Relaxed structures: amorphous C78H22 at 2.841 g/cm³

A learned potential made each cell by melting and quenching, and DFT then relaxed it at 0 K.

A cell of the glass, at a fixed density (C92H26), relaxed in r2SCAN+rVV10:
118
Lattice="8.7118 0 0 0 8.7118 0 0 0 8.7118" pbc="T T T"
C 5.603 1.658 0.043
C 5.989 0.105 0.182
C 1.72 2.413 0.18
H 4.002 4.473 0.398
C 7.414 8.563 0.433
C 1.572 0.95 0.636
C 3.193 2.632 0.582
C 8.023 2.934 0.629
C 1.003 4.645 0.556
C 6.677 3.856 0.679
C 0.796 3.269 0.978
C 3.779 8.145 1.035
H 2.472 0.895 1.213
C 6.01 2.532 1.222
C 1.005 6.928 1.154
H 6.545 5.9 1.268
H 4.581 6.211 1.281
C 5.161 8.359 1.322
C 0.752 5.615 1.488
C 7.868 0.517 1.592
H 3.289 5.092 1.604
C 7.396 2.045 1.662
C 6.543 4.901 1.715
C 0.645 0.56 1.823
C 3.549 2.931 1.868
C 4.128 5.61 2.044
C 1.32 7.887 2.212
C 4.995 2.966 2.261
C 2.924 7.912 2.324
H 7.345 4.87 2.426
C 5.273 4.617 2.474
C 5.707 8.542 2.54
C 1.208 2.975 2.557
H 7.691 6.532 2.649
C 2.592 3.399 2.792
C 0.584 5.133 2.783
C 7.175 8.58 2.803
H 2.922 1.274 2.942
C 0.589 1.59 2.959
C 7.847 2.478 3
C 3.461 6.577 2.988
C 0.162 3.782 3.233
C 3.36 0.341 3.257
C 7.838 7.334 3.353
C 4.835 0.509 3.509
H 7.305 0.553 3.63
C 5.254 2.083 3.558
H 4.253 7.031 3.55
C 0.684 7.406 3.557
C 2.933 4.282 3.948
C 5.593 4.681 3.905
C 1.069 5.953 3.899
C 6.757 2.195 4.009
C 2.615 5.793 4.005
H 6.378 3.965 4.107
H 2.972 0.161 4.238
C 0.881 1.01 4.28
H 5.197 6.582 4.364
C 4.317 4.162 4.587
C 5.983 5.92 4.645
C 1.128 8.373 4.591
C 4.478 2.708 4.675
C 0.054 3.976 4.685
C 7.134 6.982 4.701
H 2.338 3.861 4.75
C 5.193 0.071 4.855
C 0.442 5.202 5.051
H 3.811 6.999 5.204
C 6.271 8.087 5.214
C 7.134 2.047 5.305
C 0.867 1.862 5.351
C 3.175 6.145 5.43
C 8.465 2.823 5.581
C 4.209 2.118 5.829
C 4.176 5.007 5.849
C 1.71 8.056 5.845
C 8.025 6.894 5.915
C 5.609 5.554 6.044
C 4.823 0.856 6.051
H 1.889 4.39 6.185
C 2.161 6.777 6.317
C 6.355 1.262 6.412
C 0.061 5.755 6.357
C 1.57 1.651 6.522
H 8.592 0.125 6.586
H 5.536 6.457 6.602
H 4.013 7.597 6.552
C 6.608 8.511 6.573
C 6.506 4.6 6.848
C 7.929 8.016 6.819
C 1.782 0.341 6.851
C 4.4 2.943 7.033
C 8.651 3.228 7.039
C 3.751 4.239 7.067
C 8.027 4.662 7.127
C 5.844 3.312 7.184
C 2.258 4.088 7.151
C 4.317 8.355 7.23
C 1.464 2.818 7.429
C 1.287 6.281 7.361
C 6.498 2.097 7.609
C 5.671 8.061 7.674
H 3.626 1.276 7.909
H 8.437 1.349 7.991
C 7.924 2.31 7.983
H 5.846 7.025 7.958
C 1.803 5.106 8.131
C 5.881 4.357 8.195
C 4.475 4.881 8.246
H 8.094 4.955 8.164
H 4.381 5.962 8.235
C 4.168 2.102 8.307
C 8.151 7.659 8.252
C 1.89 8.579 8.258
H 7.716 6.667 8.404
C 3.354 8.238 8.441
C 0.923 7.372 8.454
H 2.654 5.577 8.619

A cell of the glass, at a fixed density (C92H26), relaxed in r2SCAN+rVV10:
118
Lattice="8.7118 0 0 0 8.7118 0 0 0 8.7118" pbc="T T T"
C 1.678 3.357 0.213
H 2.395 0.615 0.264
C 0.013 8.164 0.291
C 8.071 2.414 0.446
C 6.816 3.381 0.429
C 1.351 6.122 0.376
C 2.779 5.551 0.471
C 3.88 7.767 0.634
C 3.841 3.274 0.713
C 0.514 3.254 0.839
C 7.648 5.892 0.825
C 1.273 7.579 0.947
C 2.566 8.47 0.911
C 2.662 4.131 1.015
C 5.224 1.273 1.204
C 0.274 5.397 1.174
C 5.179 5.815 1.24
C 6.388 7.918 1.19
C 3.733 6.419 1.313
C 3.99 2.133 1.441
C 7.725 8.63 1.391
C 5.025 8.534 1.467
C 7.725 1.402 1.591
H 5.077 4.838 1.647
C 6.504 6.53 1.77
C 6.643 3.341 1.958
C 0.475 4.182 2.036
H 1.017 1.303 2.127
C 6.396 1.84 2.153
C 2.891 0.22 2.354
C 2.985 1.738 2.353
H 5.835 3.9 2.356
C 0.901 7.505 2.433
C 2.031 4.114 2.518
C 0.077 1.158 2.63
H 0.618 6.488 2.738
C 8.472 8.393 2.689
C 7.897 3.845 2.771
H 4.439 3.869 2.842
C 3.164 6.565 2.767
C 4.345 8.541 2.762
C 2.27 2.709 3.082
C 2.127 7.866 3.113
C 6.806 6.667 3.285
C 2.853 5.217 3.441
C 6.083 1.411 3.539
H 0.111 1.726 3.539
H 7.385 5.804 3.538
C 4.236 7.252 3.487
C 4.844 0.806 3.738
C 4.095 4.413 3.704
C 7.667 7.846 3.798
C 5.464 6.492 3.906
H 6.935 8.611 4.005
C 7.647 4.075 4.067
C 1.888 2.308 4.322
C 5.262 5.081 4.331
H 3.779 3.609 4.373
C 6.276 4.069 4.561
C 2.215 8.292 4.574
H 7.731 2.161 4.669
H 0.902 4.252 4.711
C 6.746 1.759 4.806
C 3.621 7.727 4.808
C 4.011 1.329 4.868
C 2.601 5.538 4.935
C 2.481 1.125 4.953
H 1.425 2.956 5.018
C 5.819 2.936 5.125
C 8.638 4.419 5.106
H 1.653 6.009 5.071
C 8.394 7.488 5.118
C 4.614 0.047 5.165
H 8.569 5.493 5.191
C 5.162 6.21 5.349
H 2.582 4.6 5.475
C 4.543 2.536 5.569
C 3.676 6.512 5.596
C 1.115 7.828 5.558
C 6.784 0.696 5.782
C 5.821 8.48 5.836
H 0.383 2.02 5.92
C 7.634 6.957 6.099
H 7.72 0.531 6.251
C 6.091 7.03 6.255
C 2.292 0.955 6.456
C 8.394 3.861 6.504
H 2.867 3.259 6.625
H 6.743 4.922 6.563
H 4.948 4.815 6.655
C 8.698 2.568 6.756
C 3.802 2.727 6.849
C 1.747 7.249 6.883
C 1.296 8.682 6.865
C 3.24 6.838 7.028
H 1.229 5.219 7.103
C 3.433 1.33 7.151
H 6.279 2.768 7.169
H 2.654 4.81 7.236
C 7.585 4.887 7.26
C 8.221 6.301 7.276
C 0.961 6.176 7.533
C 4.426 0.577 7.735
C 4.615 4.829 7.687
C 5.608 6.971 7.737
C 3.29 5.493 7.762
C 0.302 0.443 7.904
C 8.536 1.732 7.915
C 4.245 7.737 7.881
H 6.724 0.013 7.975
H 1.933 2.828 8.032
C 4.481 3.418 8.069
C 5.811 2.71 8.157
C 6.577 7.75 8.443
C 5.402 1.344 8.474
C 5.575 5.59 8.483
C 7.835 7.019 8.504
C 6.949 4.825 8.625

A cell of the glass, at a fixed density (C92H26), relaxed in r2SCAN+rVV10:
118
Lattice="8.7118 0 0 0 8.7118 0 0 0 8.7118" pbc="T T T"
C 0.719 1.673 0.105
C 3.291 2.072 0.103
H 5.942 4.309 0.1
C 6.931 8.415 0.255
H 5.912 2.647 0.372
C 3.52 5.769 0.445
C 5.583 0.423 0.532
H 1.711 3.792 0.532
C 3.579 4.312 0.706
C 4.991 6.159 0.84
C 8.576 6.28 1.013
C 6.06 1.856 1.086
C 2.417 8 1.111
C 1.51 2.003 1.32
C 7.953 3.997 1.278
H 6.88 4.183 1.255
H 5.421 5.275 1.287
C 2.67 6.536 1.388
C 2.997 1.643 1.499
H 0.832 0.561 1.741
C 7.357 1.736 1.727
C 7.444 8.1 1.661
C 8.536 5.152 1.818
C 4.922 8.546 1.769
C 3.441 0.164 1.89
C 0.027 7.422 1.901
C 1.208 8.296 1.938
C 5.08 7.077 1.968
H 6.795 7.311 1.965
C 3.556 3.922 2.063
C 8.074 2.88 2.23
C 3.883 2.511 2.279
C 5.278 2.081 2.504
C 7.23 0.545 2.593
C 0.822 2.578 2.555
C 2.412 6.024 2.626
H 1.224 3.565 2.744
C 5.659 0.604 2.858
C 3.016 4.772 2.993
H 5.639 5.433 3.115
C 8.418 5.401 3.138
C 5.486 6.502 3.12
C 0.027 6.762 3.343
C 1.704 8.282 3.349
C 3.11 8.675 3.343
C 5.942 3.064 3.399
C 7.234 3.458 3.358
C 1.651 6.816 3.691
C 1.14 1.843 3.915
C 8.002 0.234 3.987
H 3.653 2.345 3.988
C 7.703 4.624 4.011
H 2.201 1.929 4.052
C 6.1 7.322 4.129
C 7.694 7.487 4.133
C 5.392 0.021 4.173
C 0.803 0.39 4.207
H 1.915 3.77 4.376
C 2.884 4.26 4.373
C 3.938 8.647 4.402
C 5.31 3.358 4.643
H 7.509 2.133 4.688
H 0.68 2.471 4.66
C 3.829 3.146 4.716
C 2.288 6.53 5.035
C 7.443 1.11 5.054
H 0.859 4.43 5.124
H 5.035 5.335 5.166
C 5.996 0.811 5.299
C 7.153 5.23 5.269
C 6.984 6.803 5.253
C 2.818 5.341 5.37
C 5.756 4.575 5.455
H 0.324 7.58 5.561
C 0.998 8.425 5.65
C 5.463 2.159 5.738
C 3.516 8.627 5.85
H 0.1 3.168 6.014
C 2.285 7.697 5.978
C 3.969 2.489 6.078
C 0.542 4.145 6.101
H 2.1 1.525 6.186
H 4.825 6.316 6.245
C 5.938 8.496 6.339
C 8.038 1.144 6.401
C 8.198 5.123 6.414
H 0.007 6.084 6.391
C 3.12 1.288 6.455
C 6.906 7.562 6.568
C 0.457 0.478 6.765
C 6.296 2.741 6.781
C 3.002 4.872 6.782
C 5.576 4.067 6.878
C 4.656 8.198 6.894
H 1.96 3.021 7.077
C 4.067 3.714 7.063
C 1.679 4.066 7.094
C 7.47 2.126 7.24
C 4.598 6.728 7.211
C 2.22 7.233 7.428
H 5.193 1.385 7.556
H 1.223 6.821 7.606
C 3.279 6.14 7.668
C 7.671 4.958 7.831
C 3.254 0.933 7.942
C 6.17 4.881 7.927
C 4.71 0.531 8.003
C 1.009 0.54 8.053
C 6.921 7.187 8.061
C 5.655 6.299 8.19
C 8.36 2.483 8.289
C 2.261 8.481 8.344
H 7.572 0.412 8.49
C 3.76 3.325 8.465
C 1.17 4.33 8.471
C 7.938 6.246 8.532
C 8.436 3.895 8.6
H 1.28 5.368 8.693

A cell of the glass, at a fixed density (C92H26), relaxed in r2SCAN+rVV10:
118
Lattice="8.7118 0 0 0 8.7118 0 0 0 8.7118" pbc="T T T"
H 3.598 3.529 0.067
C 6.035 3.483 0.092
C 6.29 6.729 0.23
C 8.56 5.787 0.328
C 8.18 0.028 0.388
H 7.063 7.421 0.37
H 5.675 4.383 0.496
C 8.227 4.443 0.648
C 0.766 8.049 0.664
C 1.892 1.525 0.809
C 1.831 4.384 0.846
C 3.189 6.481 0.8
H 3.999 8.446 0.806
C 1.894 0.011 0.932
H 3.964 1.672 0.911
C 3.169 3.562 1.05
C 4.444 5.527 1.02
C 6.094 1.134 1.119
C 0.527 3.672 1.164
C 0.605 6.642 1.221
C 6.157 2.635 1.304
C 5.618 6.326 1.281
C 3.168 7.935 1.293
C 3.126 2.117 1.442
C 1.952 5.802 1.446
H 5.262 0.671 1.632
C 0.676 2.232 1.621
H 7.176 2.795 1.596
C 7.422 0.376 1.652
C 4.148 4.272 1.925
H 7.051 4.569 2.141
C 8.275 1.429 2.292
C 5.357 3.371 2.426
H 1.225 2.44 2.536
C 5.956 6.826 2.592
C 8.539 7.027 2.563
C 7.209 7.782 2.63
C 3.447 7.958 2.794
C 3.383 1.95 2.949
C 2.277 5.605 2.929
H 0.536 7.807 2.865
C 6.478 4.244 3.02
C 4.877 7.74 3.123
H 5.443 1.419 3.18
C 3.321 4.479 3.207
H 1.892 0.526 3.27
C 2.966 0.558 3.439
C 4.824 2.267 3.357
C 7.68 1.889 3.487
C 2.863 6.771 3.54
H 8.463 3.813 3.574
C 8.594 6.029 3.615
C 6.216 5.61 3.695
C 2.774 3.131 3.781
H 1.695 3.201 3.818
C 7.503 3.342 3.82
C 1.079 5.492 3.842
H 3.971 4.854 3.985
C 6.908 8.262 4.109
H 0.647 8.373 4.143
C 5.429 8.365 4.161
C 7.253 0.953 4.383
H 0.889 1.811 4.409
H 5.351 5.614 4.361
C 7.436 5.92 4.594
C 3.223 0.377 4.908
C 4.796 2.546 4.885
H 5.354 3.459 5.029
C 3.012 6.63 5.002
C 1.317 5.02 5.148
C 3.321 2.818 5.204
H 4.067 6.742 5.21
C 7.26 7.26 5.233
C 0.902 8.516 5.177
C 4.692 0.185 5.326
C 1.157 1.324 5.329
C 7.354 3.526 5.272
C 2.352 7.969 5.445
C 2.622 1.503 5.665
C 7.623 4.881 5.734
C 6.914 1.255 5.774
C 5.351 1.454 5.848
C 2.553 5.326 5.844
C 0.348 4.622 5.949
C 8.439 7.916 5.988
H 0.524 1.756 6.074
C 7.476 2.573 6.195
H 5.152 4.546 6.186
C 3.182 3.874 6.302
C 4.861 7.862 6.397
C 6.204 7.354 6.488
C 7.396 0.073 6.651
C 2.513 8.166 6.94
C 4.525 4.204 7.016
C 0.245 7.042 7.021
C 2.716 0.998 7.118
C 0.692 3.854 7.109
C 3.822 7.568 7.23
C 5.344 1.787 7.332
C 2.096 3.347 7.304
C 7.183 5.222 7.253
C 2.271 5.815 7.363
C 1.537 7.125 7.374
H 3.733 1.076 7.476
C 8.136 3.028 7.468
C 6.037 6.165 7.606
H 0.901 1.602 7.714
C 5.198 3.058 7.699
C 8.276 6.071 7.749
C 7.43 0.387 8.032
C 1.901 1.888 7.975
C 1.721 4.554 8.043
C 4.648 5.423 7.967
C 3.522 6.347 7.975
H 8.309 2.222 8.155
C 7.308 4.002 8.228
H 5.466 8.616 8.278
C 6.035 0.83 8.354

A cell of the glass, at a fixed density (C93H26), relaxed in r2SCAN+rVV10:
119
Lattice="8.7425 0 0 0 8.7425 0 0 0 8.7425" pbc="T T T"
C 1.929 0.872 0.173
C 3.088 1.966 0.237
C 4.061 6.247 0.349
H 5.08 6.616 0.335
C 8.6 7.728 0.341
H 4.004 1.43 0.451
C 8.244 0.479 0.64
C 6.785 4.405 0.647
C 0.507 2.765 0.716
C 7.682 6.62 0.685
C 2.303 8.259 0.743
C 7.607 3.035 0.795
C 1.602 4.867 0.885
C 0.752 1.296 1.046
C 1.125 7.384 0.962
C 5.932 0.021 1.18
H 4.953 3.22 1.285
C 4.155 3.948 1.309
C 2.948 2.968 1.427
C 1.487 3.557 1.513
C 1.277 6.158 1.486
C 7.184 0.643 1.683
C 3.787 6.176 1.792
C 7.016 6.456 1.821
C 6.955 2.185 1.868
C 6.321 5.132 1.886
H 5.292 8.295 1.881
C 2.449 5.582 2.017
C 2.978 8.492 2.012
H 4.354 1.796 2.153
C 4.757 5.113 2.253
C 3.749 7.503 2.429
C 1.131 1.184 2.584
C 3.427 2.147 2.581
H 5.343 0.907 2.766
C 2.63 0.922 2.872
C 6.384 2.917 2.891
C 1.126 3.775 2.917
H 0.22 4.36 2.865
C 6.838 4.293 2.956
C 7.661 8.695 3.002
C 7.203 7.177 3.074
H 0.883 7.872 3.11
H 8.373 2.452 3.176
C 0.406 0.079 3.322
C 0.686 2.413 3.371
C 2.2 4.742 3.378
H 0.212 6.045 3.384
H 6.239 7.204 3.557
C 4.306 7.613 3.678
C 5.502 0.992 3.822
C 4.552 5.162 3.824
C 3.868 2.847 3.893
C 3.455 4.242 3.9
C 8.024 6.207 3.932
C 5.471 2.515 4.013
C 6.839 0.484 4.077
C 7.317 4.854 4.096
H 1.831 5.49 4.101
C 4.44 0.126 4.414
C 3.051 0.729 4.373
H 5.354 4.723 4.37
C 4.487 6.518 4.371
C 0.746 0.464 4.763
C 0.744 2.023 4.795
H 2.133 7.602 4.753
H 8.3 6.681 4.865
C 3.208 2.071 5.093
C 2.094 8.634 5.12
H 8.529 2.324 5.197
C 6 3.107 5.318
C 6.905 4.263 5.304
C 7.185 0.252 5.375
H 1.852 3.682 5.452
C 1.848 2.604 5.589
C 8.493 0.25 5.753
C 4.673 6.91 5.764
C 4.814 8.435 5.826
H 0.951 6.922 5.93
H 7.318 6.189 5.966
H 4.469 4.579 6.077
H 5.575 6.47 6.109
H 1.186 4.913 6.178
C 6.164 0.131 6.323
H 8.352 3.156 6.321
C 5.403 2.575 6.434
C 7.154 5.217 6.404
C 3.489 6.326 6.447
C 4.04 1.935 6.459
C 3.597 4.99 6.555
C 2.486 8.668 6.59
C 3.906 0.377 6.79
C 1.104 6.789 7.004
C 0.115 0.38 7.148
C 1.786 2.294 7.085
C 0.917 5.323 7.154
C 2.529 7.247 7.164
H 7.822 7.311 7.188
C 1.542 0.839 7.414
C 8.359 3.399 7.365
C 8.258 4.891 7.384
C 6.468 0.34 7.621
C 3.16 2.622 7.571
C 6.272 5.464 7.579
H 5.676 6.351 7.591
C 0.025 7.668 7.581
C 3.165 4.179 7.713
C 5.896 2.883 7.788
C 7.742 1 8.022
C 0.92 3.157 8.006
C 7.367 2.537 8.099
C 1.715 4.509 8.147
C 4.267 8.482 8.078
C 5.662 4.306 8.291
H 5.339 2.268 8.488
C 3.268 7.467 8.489
C 5.527 0.018 8.621
C 7.461 5.464 8.554
C 4.213 4.672 8.734

A cell of the glass, at a fixed density (C92H26), relaxed in r2SCAN+rVV10:
118
Lattice="8.7118 0 0 0 8.7118 0 0 0 8.7118" pbc="T T T"
C 2.165 0.215 0.135
C 1.604 6.404 0.069
C 3.364 3.996 0.218
C 6.272 2.72 0.302
C 2.968 5.585 0.265
C 7.989 8.022 0.605
H 7.45 7.094 0.728
C 7.156 0.53 0.805
C 2.707 1.502 0.806
C 0.607 4.13 0.87
C 8.224 1.552 0.996
C 0.909 5.434 1.005
C 1.737 7.717 1.004
C 4.259 1.239 1.083
C 4.801 7.548 1.247
C 5.303 4.958 1.348
C 5.142 2.526 1.384
C 7.36 2.755 1.376
C 4.337 3.781 1.436
C 0.397 8.133 1.597
H 6.627 0.422 1.738
H 6.269 4.712 1.747
C 3.282 5.948 1.696
C 8.49 3.555 1.853
C 4.464 8.702 1.945
C 0.456 0.891 1.961
C 4.709 6.232 1.955
C 1.848 1.48 2.064
C 2.317 6.922 2.169
C 6.302 2.441 2.337
H 3.048 5.092 2.303
C 1.043 6.024 2.317
H 3.825 3.761 2.396
H 2.222 3.553 2.573
H 2.38 0.746 2.66
C 0.195 7.161 2.71
H 7.782 4.852 2.77
C 1.68 2.683 2.946
H 0.025 0.972 2.952
C 7.541 6.87 3.003
C 0.226 3.186 3.052
H 1.142 5.289 3.101
C 7.133 5.635 3.078
H 4.209 2.123 3.256
H 7.107 0.168 3.436
C 4.443 0.007 3.507
C 4.869 6.318 3.471
C 6.658 2.107 3.555
H 5.636 4.298 3.608
C 2.425 7.284 3.634
C 5.958 5.308 3.849
C 6.894 7.882 3.795
C 7.973 2.594 3.97
C 0.935 7.536 3.951
C 5.401 7.664 4.014
C 4.416 1.442 4.073
H 0.868 8.616 4.087
H 3.117 5.144 4.185
C 3.511 6.164 4.226
C 2.137 2.352 4.266
C 3.09 8.431 4.295
C 5.727 1.81 4.609
C 3.04 1.331 4.763
H 1.055 4.939 4.771
H 4.641 4.1 5.019
C 8.709 2.36 5.239
C 1.34 2.942 5.171
C 0.339 7.003 5.191
C 7.596 7.631 5.205
C 7.549 3.206 5.321
C 6.348 5.316 5.34
C 0.26 5.456 5.287
C 7.683 4.629 5.528
C 5.248 7.418 5.52
C 7.597 0.317 5.701
C 6.26 0.982 5.734
C 3.907 6.588 5.667
C 0.05 1.007 5.768
C 6.271 2.513 5.82
C 2.974 7.703 5.837
C 5.102 4.552 5.896
C 6.534 6.766 5.853
H 3.042 4.794 6.233
C 5.164 0.008 6.257
C 2.739 1.157 6.299
C 1.381 7.59 6.273
C 1.799 3.247 6.436
C 1.27 0.458 6.455
C 3.951 5.307 6.535
C 3.683 0.057 6.581
C 8.698 4.907 6.649
C 5.474 3.383 6.714
H 4.494 2.929 6.879
C 2.669 2.42 7.082
C 0.931 3.965 7.214
C 6.886 6.55 7.223
H 7.929 8.329 7.295
C 8.224 5.985 7.524
H 6.777 1.187 7.567
C 0.74 6.951 7.615
H 8.168 2.088 7.654
C 4.716 8.547 7.664
H 7.176 4.066 7.755
H 4.476 1.858 7.854
C 0.932 0.609 7.976
C 6.154 3.818 8.004
C 4.025 5.096 8.054
C 8.691 8.175 8.052
C 5.878 6.41 8.151
H 2.888 8.512 8.198
C 4.878 1.047 8.424
C 0.208 1.898 8.407
C 6.321 1.288 8.521
C 0.989 3.246 8.499
H 8.106 5.594 8.523
C 5.021 7.441 8.545
C 2.521 2.756 8.565
C 5.469 5.08 8.601
